Relaxed structures: R-3m RbLuO2(10-14) on R-3m RbTmS2(10-14)

3 cells of RbLuO2(10-14) on 2 of RbTmS2(10-14), with [12-3-1] along [1-210]; the film is strained by −3.4% and −3.6% in the plane and +2.4% along its normal. The learned potential PET-MAD placed the film on the substrate, for up to three pairs of terminations. DFT then relaxed up to 6 Å on each side of the interface, with the rest of the substrate held and the rest of the film rigid, and the same atoms of each slab alone.

The interface (24 Lu, 48 O, 38 Rb, 28 S and 14 Tm atoms), relaxed in r2SCAN+rVV10:
152
Lattice="-7.9634 0 0 -3.9817 -8.8867 0 0 0 53.76" pbc="T T F"
Rb -7.958 -1.986 6.842
Rb -3.977 -1.986 6.842
S -9.953 -8.225 6.899
S -5.971 -8.225 6.899
Tm -7.963 -6.491 7.346
Tm -3.982 -6.491 7.346
S -9.954 -4.577 7.333
S -5.973 -4.577 7.333
S -7.964 -6.402 9.995
S -3.982 -6.402 9.995
Tm -9.955 -4.484 10.1
Tm -5.973 -4.484 10.1
Rb -5.971 -0.121 10.093
Rb -1.989 -0.121 10.093
S -7.964 -2.644 10.31
S -3.982 -2.644 10.31
S -9.954 -4.531 12.886
S -5.973 -4.531 12.886
Rb -7.963 -7.136 13.118
Rb -3.982 -7.136 13.118
Tm -7.963 -2.693 13.118
Tm -3.982 -2.693 13.118
S -5.973 -0.855 13.35
S -1.991 -0.855 13.35
S -7.963 -2.747 15.837
S -3.982 -2.747 15.837
Rb -9.954 -5.352 16.069
Rb -5.973 -5.352 16.069
Tm -5.973 -0.909 16.069
Tm -1.991 -0.909 16.069
S -7.963 -7.957 16.3
S -3.982 -7.957 16.3
S -5.973 -0.963 18.788
S -1.991 -0.963 18.788
Tm -7.963 -8.011 19.02
Tm -3.982 -8.011 19.02
Rb -7.963 -3.568 19.02
Rb -3.982 -3.568 19.02
S -9.954 -6.173 19.251
S -5.973 -6.173 19.251
S -3.978 -8.066 21.761
S -7.964 -8.03 21.762
Rb -5.91 -1.777 21.942
Tm -9.987 -6.211 21.972
Tm -5.932 -6.214 21.982
S -7.977 -4.356 22.035
Rb -2.046 -1.743 22.033
S -3.97 -4.41 22.22
Tm -7.994 -4.256 24.571
S -6.059 -6.185 24.735
S -9.857 -6.148 24.75
Rb -11.781 -8.669 24.942
Rb -7.995 -8.819 25.023
S -6.049 -2.605 25.054
Tm -3.968 -4.413 25.162
S -2 -2.532 25.287
O -3.793 -4.737 27.256
Rb -5.422 -7.317 27.775
Rb -7.979 -1.479 27.784
Rb -6.617 -4.339 27.888
O -10.621 -7.873 27.96
Lu -9.942 -5.843 28.166
Lu -3.252 -2.753 28.19
O -5.222 -1.972 28.21
Lu -8.757 -8.823 28.456
O -8.022 -6.73 28.493
O -9.284 -3.788 28.534
O -2.702 -0.703 28.501
O -10.028 -5.828 30.333
O -3.319 -2.865 30.361
O -8.678 -8.775 30.531
Rb -4.741 -5.241 30.63
Rb -11.403 -8.217 30.671
Lu -9.323 -3.753 30.711
Lu -8.008 -6.69 30.75
Rb -6.045 -2.297 30.763
Lu -2.671 -0.785 30.756
O -6.05 -7.594 31.056
O -7.36 -4.657 31.066
O -8.698 -1.689 31.066
O -8.065 -6.749 32.983
O -9.392 -3.786 32.983
O -2.756 -0.824 32.983
Lu -6.069 -7.615 33.29
Rb -2.75 -6.125 33.297
Lu -7.396 -4.652 33.29
Rb -4.077 -3.163 33.297
Lu -0.76 -1.69 33.29
Rb -5.404 -0.201 33.297
O -4.071 -8.471 33.607
O -5.398 -5.509 33.607
O -6.725 -2.547 33.607
O -6.074 -7.637 35.539
O -7.401 -4.675 35.539
O -8.728 -1.713 35.539
Lu -4.077 -8.503 35.846
Lu -5.404 -5.541 35.846
Lu -6.732 -2.579 35.846
Rb -8.722 -7.014 35.852
Rb -2.086 -4.052 35.852
Rb -3.413 -1.089 35.852
O -3.407 -6.397 36.163
O -4.734 -3.435 36.163
O -6.061 -0.473 36.163
O -4.082 -8.526 38.094
O -5.409 -5.563 38.094
O -6.737 -2.601 38.094
Rb -6.731 -7.902 38.408
Lu -3.413 -6.429 38.402
Rb -8.058 -4.94 38.408
Lu -4.74 -3.467 38.402
Rb -1.421 -1.978 38.408
Lu -6.067 -0.505 38.402
O -9.379 -7.286 38.718
O -2.743 -4.324 38.718
O -4.07 -1.361 38.718
O -3.418 -6.452 40.65
O -4.745 -3.49 40.65
O -6.072 -0.527 40.65
Rb -4.739 -8.791 40.964
Lu -9.385 -7.318 40.958
Rb -6.066 -5.829 40.964
Lu -2.749 -4.356 40.958
Rb -7.394 -2.866 40.964
Lu -4.076 -1.393 40.958
O -7.388 -8.174 41.274
O -8.715 -5.212 41.274
O -2.079 -2.25 41.274
O -9.425 -7.323 43.188
O -2.789 -4.36 43.188
O -4.116 -1.398 43.188
Lu -7.477 -8.229 43.545
Lu -8.804 -5.267 43.545
Lu -2.168 -2.304 43.545
Rb -4.05 -6.702 43.632
Rb -5.377 -3.739 43.632
Rb -6.704 -0.777 43.632
O -6.776 -6.137 43.822
O -8.103 -3.174 43.822
O -1.467 -0.212 43.822
O -7.469 -8.226 45.803
O -8.797 -5.263 45.803
O -2.16 -2.301 45.803
Lu -6.729 -6.113 45.948
Lu -8.057 -3.151 45.948
Lu -1.421 -0.188 45.948
O -4.826 -7.041 46.313
O -6.153 -4.079 46.313
O -7.48 -1.117 46.313
Rb -10.079 -7.612 46.767
Rb -3.442 -4.649 46.767
Rb -4.77 -1.687 46.767

The strained slab of R-3m RbLuO2(10-14) alone (24 Lu, 48 O and 24 Rb atoms), relaxed in r2SCAN+rVV10:
96
Lattice="-7.9634 0 0 -3.9817 -8.8867 0 0 0 33.6" pbc="T T F"
Rb -5.376 -7.295 7.287
Rb -6.704 -4.333 7.287
Rb -8.031 -1.371 7.287
O -10.611 -7.856 7.66
O -3.975 -4.894 7.66
O -5.302 -1.931 7.66
Lu -8.712 -8.784 8.021
Lu -10.039 -5.822 8.021
Lu -3.403 -2.859 8.021
O -8.004 -6.689 8.147
O -9.331 -3.727 8.147
O -2.695 -0.764 8.147
O -8.656 -8.759 10.121
O -9.984 -5.797 10.121
O -3.347 -2.835 10.121
Rb -11.387 -8.196 10.343
Rb -4.75 -5.234 10.343
Rb -6.078 -2.271 10.343
Lu -7.969 -6.674 10.409
Lu -9.297 -3.712 10.409
Lu -2.66 -0.749 10.409
O -6.035 -7.586 10.739
O -7.362 -4.624 10.739
O -8.69 -1.661 10.739
O -8.05 -6.722 12.652
O -9.378 -3.76 12.652
O -2.741 -0.798 12.652
Lu -6.054 -7.588 12.959
Rb -2.735 -6.099 12.966
Lu -7.381 -4.626 12.959
Rb -4.063 -3.136 12.966
Lu -0.745 -1.663 12.959
Rb -5.39 -0.174 12.966
O -4.057 -8.445 13.276
O -5.384 -5.482 13.276
O -6.711 -2.52 13.276
O -6.059 -7.61 15.208
O -7.386 -4.648 15.208
O -8.714 -1.686 15.208
Lu -4.063 -8.476 15.515
Rb -8.707 -6.987 15.522
Lu -5.39 -5.514 15.515
Rb -2.071 -4.025 15.522
Lu -6.717 -2.552 15.515
Rb -3.398 -1.063 15.522
O -3.393 -6.371 15.832
O -4.72 -3.409 15.832
O -6.047 -0.446 15.832
O -4.068 -8.499 17.764
O -5.395 -5.537 17.764
O -6.722 -2.575 17.764
Rb -6.716 -7.876 18.077
Lu -3.399 -6.403 18.071
Rb -8.043 -4.913 18.077
Lu -4.726 -3.44 18.071
Rb -1.407 -1.951 18.077
Lu -6.053 -0.478 18.071
O -9.365 -7.259 18.388
O -2.728 -4.297 18.388
O -4.056 -1.335 18.388
O -3.404 -6.425 20.32
O -4.731 -3.463 20.32
O -6.058 -0.501 20.32
Rb -4.725 -8.764 20.633
Lu -9.371 -7.291 20.627
Rb -6.052 -5.802 20.633
Lu -2.735 -4.329 20.627
Rb -7.379 -2.84 20.633
Lu -4.062 -1.367 20.627
O -7.373 -8.148 20.943
O -8.7 -5.186 20.943
O -2.064 -2.223 20.943
O -9.411 -7.296 22.857
O -2.775 -4.334 22.857
O -4.102 -1.371 22.857
Lu -7.463 -8.202 23.215
Lu -8.79 -5.24 23.215
Lu -2.154 -2.278 23.215
Rb -4.035 -6.675 23.302
Rb -5.362 -3.712 23.302
Rb -6.69 -0.75 23.302
O -6.761 -6.11 23.491
O -8.088 -3.148 23.491
O -1.452 -0.185 23.491
O -7.455 -8.199 25.472
O -8.782 -5.237 25.472
O -2.146 -2.274 25.472
Lu -6.715 -6.086 25.617
Lu -8.042 -3.124 25.617
Lu -1.406 -0.162 25.617
O -4.811 -7.014 25.982
O -6.139 -4.052 25.982
O -7.466 -1.09 25.982
Rb -10.064 -7.585 26.436
Rb -3.428 -4.623 26.436
Rb -4.755 -1.66 26.436
